Relaxed surfaces of LuZrN2 (R-3m)

Miller indices refer to the conventional cell with roughly a = 3.3 Å, c = 16.2 Å. A slab's termination, or an adsorbate's site, needn't be the most stable one. Unless it was free, the lattice is the bulk crystal's, which may come from another functional.

A (10-14) slab (4 Lu, 8 N and 4 Zr atoms), relaxed in RPBE:
16
Lattice="3.3121 0 0 0 6.6515 0 0 0 22.3437" pbc="T T F"
N 0 3.454 7.646
Lu 1.656 1.702 7.688
N 0 6.628 7.669
Zr 1.656 5.045 7.812
N 1.656 1.674 9.938
N 1.656 5.048 9.921
Lu 0 3.321 10.035
Zr 0 0.072 10.056
Zr 1.656 1.632 12.288
Lu 1.656 5.034 12.308
N 0 0.03 12.406
N 0 3.307 12.423
Zr 0 3.311 14.532
Lu 0 0.002 14.656
N 1.656 1.727 14.675
N 1.656 4.901 14.698

A (10-14) slab with CO added as an adsorbate (1 C, 8 Lu, 16 N, 1 O and 8 Zr atoms), relaxed in RPBE with the first 16 atoms held:
34
Lattice="6.6241 0 0 0 6.6515 0 0 0 22.3437" pbc="T T F"
Lu 1.656 1.702 6.438
Lu 4.968 1.702 6.438
N 0 3.454 6.396
N 3.312 3.454 6.396
N 0 6.628 6.419
N 3.312 6.628 6.419
Zr 1.656 5.045 6.562
Zr 4.968 5.045 6.562
N 1.656 1.674 8.688
N 4.968 1.674 8.688
N 1.656 5.048 8.671
N 4.968 5.048 8.671
Zr 0 0.072 8.806
Zr 3.312 0.072 8.806
Lu 0 3.321 8.785
Lu 3.312 3.321 8.785
N 0 0.036 11.14
Zr 1.646 1.626 11.052
Zr 4.978 1.626 11.052
Lu 1.647 5.042 11.068
Lu 4.977 5.042 11.068
N 3.312 0.034 11.168
N 0 3.304 11.173
N 3.312 3.306 11.161
Zr 0 3.312 13.284
Zr 3.312 3.318 13.27
Lu 3.312 0 13.421
N 1.666 1.74 13.404
N 4.959 1.739 13.405
N 1.666 4.89 13.434
N 4.958 4.891 13.434
Lu 0 0 13.494
C 0.019 0.098 16.014
O 0.034 0.182 17.165

A (10-14) slab with CO added as an adsorbate (1 C, 8 Lu, 16 N, 1 O and 8 Zr atoms), relaxed in RPBE with the first 16 atoms held:
34
Lattice="6.6241 0 0 0 6.6515 0 0 0 22.3437" pbc="T T F"
Lu 1.656 1.702 6.438
Lu 4.968 1.702 6.438
N 0 3.454 6.396
N 3.312 3.454 6.396
N 0 6.628 6.419
N 3.312 6.628 6.419
Zr 1.656 5.045 6.562
Zr 4.968 5.045 6.562
N 1.656 1.674 8.688
N 4.968 1.674 8.688
N 1.656 5.048 8.671
N 4.968 5.048 8.671
Zr 0 0.072 8.806
Zr 3.312 0.072 8.806
Lu 0 3.321 8.785
Lu 3.312 3.321 8.785
N 3.312 0.039 11.133
Zr 1.639 1.655 11.057
Zr 4.985 1.655 11.057
N 0 3.306 11.148
Lu 1.642 5.017 11.073
Lu 4.982 5.017 11.073
N 0 0.038 11.165
N 3.312 3.308 11.173
Zr 3.312 3.321 13.288
Lu 0 0.003 13.42
Lu 3.312 0.003 13.387
N 1.673 1.715 13.403
N 4.951 1.715 13.403
Zr 0 3.314 13.376
N 1.677 4.921 13.432
N 4.947 4.921 13.432
C 0.002 3.329 15.8
O 0.004 3.333 16.957
